Relaxed structures: Si/Si0.90625Ge0.09375 on Si0.6875Ge0.3125(001)

Each layer is strained to the substrate's lattice, and an alloy is one quasirandom cell.

Bulk Si0.90625Ge0.09375, strained in its (001) plane (3 Ge and 29 Si atoms), relaxed in r2SCAN+rVV10:
32
Lattice="7.7782 0 0 0 7.7782 0 0 0 10.8224" pbc="T T T"
Si 3.882 0.021 0.707
Si 0.004 3.892 0.68
Si 3.885 3.869 0.701
Si 0.007 7.776 0.686
Si 1.941 0 2.039
Si 5.837 0.004 2.034
Si 1.941 3.889 2.039
Si 5.837 3.885 2.034
Si 1.941 1.941 3.383
Si 5.837 1.945 3.388
Si 1.945 5.837 3.376
Si 5.833 5.833 3.381
Si 0.004 1.941 4.73
Si 3.885 1.941 4.731
Si 0.007 5.837 4.724
Si 3.882 5.837 4.725
Si 0.028 3.889 6.057
Si 3.861 3.892 6.063
Si 0.004 7.777 6.078
Si 3.885 7.774 6.084
Si 1.941 0.003 7.436
Si 1.941 3.886 7.436
Ge 5.837 3.911 7.414
Si 5.838 7.757 7.416
Si 1.944 1.944 8.794
Ge 5.834 1.918 8.816
Si 1.921 5.834 8.773
Si 5.858 5.858 8.792
Si 0.004 5.838 10.149
Si 0.028 1.941 10.171
Si 3.86 1.941 10.172
Ge 3.885 5.838 10.15

A superlattice of the two layers (3 Ge and 93 Si atoms), relaxed in r2SCAN:
96
Lattice="7.7782 0 0 0 7.7782 0 0 0 32.3721" pbc="T T T"
Si 3.89 0.001 0.665
Si 3.89 3.889 0.666
Si 7.777 3.891 0.67
Si 7.777 7.777 0.668
Si 1.945 0 2.012
Si 5.833 0 2.013
Si 1.945 3.89 2.012
Si 5.833 3.89 2.013
Si 1.945 1.945 3.358
Si 5.833 1.945 3.359
Si 1.945 5.834 3.359
Si 5.833 5.834 3.36
Si 0 1.945 4.705
Si 3.889 1.945 4.705
Si 0 5.834 4.705
Si 3.889 5.834 4.706
Si 0 0 6.051
Si 3.889 0 6.052
Si 0 3.889 6.051
Si 3.889 3.889 6.052
Si 1.944 0 7.398
Si 5.834 0 7.398
Si 1.944 3.889 7.398
Si 5.834 3.889 7.398
Si 1.944 1.945 8.744
Si 5.834 1.945 8.744
Si 1.944 5.834 8.744
Si 5.834 5.834 8.744
Si 0 1.944 10.09
Si 3.889 1.945 10.09
Si 0 5.834 10.091
Si 3.889 5.834 10.09
Si 0 0 11.437
Si 3.889 0 11.437
Si 0 3.889 11.437
Si 3.889 3.889 11.437
Si 1.945 0 12.784
Si 5.834 0 12.783
Si 1.945 3.889 12.783
Si 5.834 3.889 12.783
Si 1.945 1.945 14.13
Si 5.834 1.945 14.129
Si 1.946 5.833 14.131
Si 5.833 5.833 14.13
Si 3.89 1.945 15.475
Si 7.777 1.945 15.475
Si 3.89 5.833 15.475
Si 7.777 5.833 15.476
Si 3.892 0.001 16.818
Si 7.775 0 16.819
Si 3.89 3.887 16.821
Si 7.777 3.889 16.822
Si 1.946 0.002 18.155
Si 5.833 0 18.17
Si 1.946 3.887 18.165
Si 5.833 3.889 18.171
Si 1.945 1.939 19.51
Si 5.834 1.944 19.519
Si 1.946 5.839 19.501
Si 5.833 5.833 19.519
Si 0.005 1.94 20.858
Si 3.885 1.94 20.865
Si 0.01 5.837 20.855
Si 3.879 5.837 20.858
Si 0.005 0 22.21
Si 0.03 3.888 22.189
Si 3.86 3.892 22.197
Si 3.884 7.773 22.218
Ge 5.838 3.911 23.549
Si 1.94 0.003 23.572
Si 1.941 3.886 23.571
Si 5.838 7.757 23.551
Si 1.944 1.944 24.932
Si 1.92 5.834 24.909
Si 5.858 5.858 24.931
Ge 5.834 1.918 24.954
Si 0.03 1.941 26.312
Si 3.859 1.941 26.313
Si 0.006 5.838 26.289
Ge 3.884 5.838 26.29
Si 0.004 3.893 27.643
Si 3.879 0.021 27.673
Si 3.885 3.869 27.665
Si 0.01 7.775 27.652
Si 5.838 0.005 28.996
Si 1.94 3.891 29.005
Si 5.838 3.885 28.995
Si 1.94 7.777 29.015
Si 5.839 1.945 30.348
Si 5.834 5.834 30.34
Si 1.939 1.947 30.354
Si 1.944 5.832 30.355
Si 3.89 1.945 31.691
Si 7.777 1.945 31.701
Si 3.892 5.833 31.692
Si 7.775 5.833 31.693
